Relaxed crystal structures

ZrSi (Cmcm), relaxed in PBEsol:
{"group": "Cmcm", "cell": {"a": 3.731, "b": 9.879, "c": 3.742}, "sites": [["Zr", "4c", 0, 0.1452, 0.25], ["Si", "4c", 0, 0.4213, 0.25]]}
